Relaxed surfaces of NiAuBi3 (P21/m)

Miller indices refer to the conventional cell with roughly a = 7.7 Å, b = 4.0 Å, c = 7.9 Å, beta = 97.5°. A slab's termination, or an adsorbate's site, needn't be the most stable one. Unless it was free, the lattice is the bulk crystal's, which may come from another functional.

A (001) slab (4 Au, 12 Bi and 4 Ni atoms), relaxed in r2SCAN:
20
Lattice="4.0587 0 0 0 7.7767 0 0 0 27.7234" pbc="T T F"
Bi 3.044 5.483 7.186
Bi 1.015 0.541 7.666
Au 1.015 3.492 7.733
Ni 3.044 7.287 9.182
Bi 3.044 2.19 9.758
Bi 1.015 5.601 10.014
Ni 1.015 0.48 10.512
Bi 3.044 7.311 12.079
Au 3.044 4.383 12.18
Bi 1.015 2.32 12.565
Bi 3.044 4.342 15.158
Au 1.015 2.278 15.544
Bi 1.015 7.128 15.644
Ni 3.044 6.182 17.211
Bi 3.044 1.061 17.71
Bi 1.015 4.471 17.966
Ni 1.015 7.151 18.541
Au 3.044 3.17 19.99
Bi 3.044 6.121 20.057
Bi 1.015 1.179 20.538

A (001) slab with H added as an adsorbate (8 Au, 24 Bi, 1 H and 8 Ni atoms), relaxed in r2SCAN with the first 20 atoms held:
41
Lattice="-8.1173 0 0 -4.0587 -7.7767 0 0 0 27.7234" pbc="T T F"
Bi -9.132 -2.294 5.936
Bi -5.073 -2.294 5.936
Bi -11.161 -7.236 6.416
Bi -7.103 -7.236 6.416
Au -7.103 -4.285 6.483
Au -3.044 -4.285 6.483
Ni -5.073 -0.489 7.932
Ni -1.015 -0.489 7.932
Bi -9.132 -5.586 8.508
Bi -5.073 -5.586 8.508
Bi -7.103 -2.176 8.764
Bi -3.044 -2.176 8.764
Ni -11.161 -7.297 9.262
Ni -7.103 -7.297 9.262
Bi -5.073 -0.466 10.829
Bi -1.015 -0.466 10.829
Au -9.132 -3.393 10.93
Au -5.073 -3.393 10.93
Bi -7.103 -5.457 11.315
Bi -3.044 -5.457 11.315
Bi -9.09 -3.432 13.896
Bi -5.115 -3.432 13.896
Au -7.103 -5.495 14.346
Au -3.044 -5.496 14.262
Bi -7.103 -0.66 14.419
Bi -3.044 -0.597 14.438
Ni -5.059 -1.622 15.984
Ni -1.029 -1.622 15.984
Bi -9.182 -6.734 16.534
Bi -5.023 -6.734 16.534
Bi -3.044 -3.293 16.515
Bi -7.103 -3.344 16.747
Ni -7.103 -0.719 17.277
Ni -3.044 -0.559 17.366
Bi -5.019 -1.712 18.809
Bi -1.069 -1.712 18.809
Au -9.487 -4.7 19.018
Au -4.719 -4.7 19.018
Bi -7.103 -6.283 19.238
H -3.044 -4.12 19.355
Bi -11.161 -7.071 19.511

A (001) slab with H added as an adsorbate (8 Au, 24 Bi, 1 H and 8 Ni atoms), relaxed in r2SCAN with the first 20 atoms held:
41
Lattice="-8.1173 0 0 -4.0587 -7.7767 0 0 0 27.7234" pbc="T T F"
Bi -9.132 -2.294 5.936
Bi -5.073 -2.294 5.936
Bi -11.161 -7.236 6.416
Bi -7.103 -7.236 6.416
Au -7.103 -4.285 6.483
Au -3.044 -4.285 6.483
Ni -5.073 -0.489 7.932
Ni -1.015 -0.489 7.932
Bi -9.132 -5.586 8.508
Bi -5.073 -5.586 8.508
Bi -7.103 -2.176 8.764
Bi -3.044 -2.176 8.764
Ni -11.161 -7.297 9.262
Ni -7.103 -7.297 9.262
Bi -5.073 -0.466 10.829
Bi -1.015 -0.466 10.829
Au -9.132 -3.393 10.93
Au -5.073 -3.393 10.93
Bi -7.103 -5.457 11.315
Bi -3.044 -5.457 11.315
Bi -5.072 -3.491 13.9
Bi -9.131 -3.418 13.856
Au -7.148 -5.543 14.267
Au -2.995 -5.543 14.267
Bi -7.086 -0.709 14.355
Bi -3.056 -0.708 14.354
Ni -1.013 -1.645 15.905
Ni -5.071 -1.639 15.956
Bi -5.072 -6.755 16.405
Bi -9.131 -6.66 16.514
Bi -7.102 -3.357 16.686
Bi -3.041 -3.357 16.687
Ni -7.089 -0.647 17.199
Ni -3.054 -0.647 17.199
Au -5.072 -4.614 18.656
Bi -1.012 -1.615 18.734
Au -9.129 -4.843 18.826
Bi -5.071 -1.697 18.759
Bi -11.301 -6.716 19.271
Bi -6.958 -6.718 19.272
H -9.121 -3.965 20.191

A (001) slab with H added as an adsorbate (8 Au, 24 Bi, 1 H and 8 Ni atoms), relaxed in r2SCAN with the first 20 atoms held:
41
Lattice="-8.1173 0 0 -4.0587 -7.7767 0 0 0 27.7234" pbc="T T F"
Bi -9.132 -2.294 5.936
Bi -5.073 -2.294 5.936
Bi -11.161 -7.236 6.416
Bi -7.103 -7.236 6.416
Au -7.103 -4.285 6.483
Au -3.044 -4.285 6.483
Ni -5.073 -0.489 7.932
Ni -1.015 -0.489 7.932
Bi -9.132 -5.586 8.508
Bi -5.073 -5.586 8.508
Bi -7.103 -2.176 8.764
Bi -3.044 -2.176 8.764
Ni -11.161 -7.297 9.262
Ni -7.103 -7.297 9.262
Bi -5.073 -0.466 10.829
Bi -1.015 -0.466 10.829
Au -9.132 -3.393 10.93
Au -5.073 -3.393 10.93
Bi -7.103 -5.457 11.315
Bi -3.044 -5.457 11.315
Bi -9.114 -3.495 13.897
Bi -5.093 -3.494 13.896
Au -7.104 -5.554 14.292
Au -3.047 -5.56 14.261
Bi -3.045 -0.745 14.34
Bi -7.104 -0.716 14.384
Ni -5.078 -1.627 15.953
Ni -1.012 -1.626 15.954
Bi -8.99 -6.745 16.317
Bi -5.217 -6.745 16.322
Bi -3.046 -3.367 16.718
Bi -7.104 -3.318 16.768
Ni -3.046 -0.708 17.283
Ni -7.106 -0.64 17.344
H -11.163 -6.879 17.523
Au -9.176 -4.677 18.746
Au -5.033 -4.679 18.745
Bi -5.056 -1.7 18.819
Bi -1.036 -1.7 18.819
Bi -7.106 -6.631 19.24
Bi -11.163 -6.609 19.528

A (001) slab (8 Au, 24 Bi and 8 Ni atoms), relaxed in r2SCAN with the first 20 atoms held:
40
Lattice="-8.1173 0 0 -4.0587 -7.7767 0 0 0 27.7234" pbc="T T F"
Bi -9.132 -2.294 5.936
Bi -5.073 -2.294 5.936
Bi -11.161 -7.236 6.416
Bi -7.103 -7.236 6.416
Au -7.103 -4.285 6.483
Au -3.044 -4.285 6.483
Ni -5.073 -0.489 7.932
Ni -1.015 -0.489 7.932
Bi -9.132 -5.586 8.508
Bi -5.073 -5.586 8.508
Bi -7.103 -2.176 8.764
Bi -3.044 -2.176 8.764
Ni -11.161 -7.297 9.262
Ni -7.103 -7.297 9.262
Bi -5.073 -0.466 10.829
Bi -1.015 -0.466 10.829
Au -9.132 -3.393 10.93
Au -5.073 -3.393 10.93
Bi -7.103 -5.457 11.315
Bi -3.044 -5.457 11.315
Bi -9.127 -3.468 13.892
Bi -5.078 -3.468 13.892
Au -7.103 -5.539 14.269
Au -3.044 -5.531 14.268
Bi -7.103 -0.694 14.374
Bi -3.044 -0.689 14.377
Ni -5.071 -1.634 15.945
Ni -1.017 -1.634 15.945
Bi -9.134 -6.752 16.434
Bi -5.071 -6.752 16.434
Bi -7.103 -3.334 16.705
Bi -3.044 -3.34 16.712
Ni -3.044 -0.66 17.272
Ni -7.103 -0.648 17.276
Au -9.125 -4.647 18.714
Au -5.08 -4.647 18.714
Bi -5.077 -1.683 18.795
Bi -1.011 -1.683 18.795
Bi -11.161 -6.623 19.272
Bi -7.103 -6.641 19.266

A (001) slab with CO added as an adsorbate (8 Au, 24 Bi, 1 C, 8 Ni and 1 O atoms), relaxed in r2SCAN with the first 20 atoms held:
42
Lattice="-8.1173 0 0 -4.0587 -7.7767 0 0 0 27.7234" pbc="T T F"
Bi -9.132 -2.294 5.936
Bi -5.073 -2.294 5.936
Bi -11.161 -7.236 6.416
Bi -7.103 -7.236 6.416
Au -7.103 -4.285 6.483
Au -3.044 -4.285 6.483
Ni -5.073 -0.489 7.932
Ni -1.015 -0.489 7.932
Bi -9.132 -5.586 8.508
Bi -5.073 -5.586 8.508
Bi -7.103 -2.176 8.764
Bi -3.044 -2.176 8.764
Ni -11.161 -7.297 9.262
Ni -7.103 -7.297 9.262
Bi -5.073 -0.466 10.829
Bi -1.015 -0.466 10.829
Au -9.132 -3.393 10.93
Au -5.073 -3.393 10.93
Bi -7.103 -5.457 11.315
Bi -3.044 -5.457 11.315
Bi -9.131 -3.47 13.888
Bi -5.074 -3.475 13.891
Au -7.106 -5.536 14.271
Au -3.04 -5.536 14.27
Bi -7.1 -0.692 14.375
Bi -3.046 -0.692 14.374
Ni -5.073 -1.64 15.944
Ni -1.014 -1.637 15.941
Bi -9.13 -6.755 16.437
Bi -5.076 -6.754 16.432
Bi -7.103 -3.34 16.706
Bi -3.042 -3.341 16.705
Ni -7.102 -0.655 17.268
Ni -3.044 -0.655 17.269
Au -9.135 -4.646 18.727
Au -5.072 -4.648 18.714
Bi -5.071 -1.685 18.792
Bi -1.014 -1.675 18.788
Bi -11.166 -6.641 19.267
Bi -7.101 -6.635 19.27
C -9.517 -4.104 21.999
O -2.437 -3.722 22.224
